Relaxed surfaces of HfTaTc2 (Fm-3m)

Miller indices refer to the conventional cell with roughly a = 6.4 Å. A slab's termination, or an adsorbate's site, needn't be the most stable one. Unless it was free, the lattice is the bulk crystal's, which may come from another functional.

A (110) slab (7 Hf, 7 Ta and 14 Tc atoms), relaxed in r2SCAN:
28
Lattice="4.5347 0 0 0 6.413 0 0 0 28.604" pbc="T T F"
Hf 0 0 7.464
Tc 2.267 1.637 7.559
Tc 2.267 4.776 7.559
Ta 0 3.206 7.661
Ta 2.267 0 9.73
Tc 0 1.593 9.746
Tc 0 4.82 9.746
Hf 2.267 3.206 9.803
Hf 0 0 12.03
Tc 2.267 1.599 12.026
Tc 2.267 4.814 12.026
Ta 0 3.206 12.055
Ta 2.267 0 14.302
Tc 0 1.604 14.302
Hf 2.267 3.206 14.302
Tc 0 4.809 14.302
Ta 0 3.206 16.549
Hf 0 0 16.574
Tc 2.267 1.599 16.578
Tc 2.267 4.814 16.578
Hf 2.267 3.206 18.801
Ta 2.267 0 18.874
Tc 0 1.593 18.858
Tc 0 4.82 18.858
Ta 0 3.206 20.943
Tc 2.267 1.637 21.045
Tc 2.267 4.776 21.045
Hf 0 0 21.14

A (111) slab (4 Hf, 4 Ta and 8 Tc atoms), relaxed in r2SCAN with the first 6 atoms held:
16
Lattice="4.5347 0 0 -2.2673 3.9271 0 0 0 28.8845" pbc="T T F"
Ta 2.267 1.309 12.128
Tc 0 0 13.054
Hf 0 2.618 13.979
Tc 2.267 1.309 14.905
Ta 0 0 15.831
Tc 0 2.618 16.756
Tc 0 0 7.736
Ta 0 2.618 8.512
Tc 2.267 1.309 9.228
Hf 0 0 10.285
Tc 0 2.618 11.163
Hf 2.267 1.309 17.674
Tc 0 0 18.642
Ta 0 2.618 19.53
Tc 2.267 1.309 20.384
Hf 0 0 21.267

A (331) slab (14 Hf, 14 Ta and 28 Tc atoms), relaxed in r2SCAN:
56
Lattice="4.5347 0 0 0 19.7661 0 0 0 25.2987" pbc="T T F"
Hf 0 0.012 7.66
Tc 2.267 18.23 8.013
Tc 0 8.27 8.1
Ta 2.267 6.802 8.447
Ta 0 16.68 8.41
Tc 0 5.231 8.696
Tc 2.267 15.137 8.653
Hf 2.267 3.607 8.892
Hf 0 13.496 8.93
Tc 0 2.034 9.379
Tc 2.267 11.929 9.386
Ta 2.267 0.528 9.732
Ta 0 10.368 9.769
Tc 2.267 8.86 10.055
Tc 0 18.729 10.096
Hf 0 7.29 10.486
Hf 2.267 17.175 10.481
Tc 2.267 5.734 10.797
Tc 0 15.594 10.789
Ta 0 4.146 11.116
Ta 2.267 14.026 11.112
Tc 2.267 2.635 11.517
Tc 0 12.501 11.513
Hf 0 1.062 11.945
Hf 2.267 10.951 11.911
Tc 0 9.386 12.28
Tc 2.267 19.271 12.287
Ta 2.267 7.802 12.649
Ta 0 17.686 12.649
Tc 0 6.219 13.019
Tc 2.267 16.1 13.012
Hf 2.267 4.654 13.388
Hf 0 14.543 13.353
Tc 0 3.104 13.786
Tc 2.267 12.97 13.781
Ta 2.267 1.579 14.186
Ta 0 11.459 14.183
Tc 0 0.011 14.51
Tc 2.267 9.871 14.501
Hf 0 8.315 14.813
Hf 2.267 18.196 14.818
Tc 2.267 6.745 15.244
Tc 0 16.642 15.203
Ta 0 5.237 15.529
Ta 2.267 15.077 15.567
Tc 2.267 3.676 15.913
Tc 0 13.571 15.92
Hf 0 2.109 16.369
Hf 2.267 11.998 16.407
Tc 2.267 0.468 16.645
Tc 0 10.374 16.603
Ta 2.267 8.803 16.851
Ta 0 18.691 16.889
Tc 0 7.335 17.199
Tc 2.267 17.141 17.286
Hf 0 15.593 17.639

A (211) slab (8 Hf, 8 Ta and 16 Tc atoms), relaxed in r2SCAN:
32
Lattice="4.5347 0 0 0 11.1076 0 0 0 24.1633" pbc="T T F"
Hf 0 0.091 7.578
Tc 0 2.77 7.673
Ta 0 5.6 7.747
Tc 0 8.304 7.666
Ta 2.267 1.859 8.844
Tc 2.267 4.642 8.79
Hf 2.267 7.434 8.768
Tc 2.267 10.237 8.785
Tc 0 0.898 10.121
Hf 0 3.67 10.15
Tc 0 6.452 10.112
Ta 0 9.243 10.09
Tc 2.267 2.768 11.417
Ta 2.267 5.569 11.416
Tc 2.267 8.326 11.393
Hf 2.267 11.087 11.414
Ta 0 1.836 12.748
Tc 0 4.637 12.746
Hf 0 7.426 12.749
Tc 0 10.187 12.771
Hf 2.267 3.735 14.013
Tc 2.267 6.507 14.042
Tc 2.267 0.953 14.051
Ta 2.267 9.27 14.073
Ta 0 5.546 15.32
Tc 0 2.763 15.373
Tc 0 8.276 15.379
Hf 0 11.079 15.395
Ta 2.267 1.805 16.417
Tc 2.267 4.635 16.49
Tc 2.267 10.209 16.498
Hf 2.267 7.314 16.586
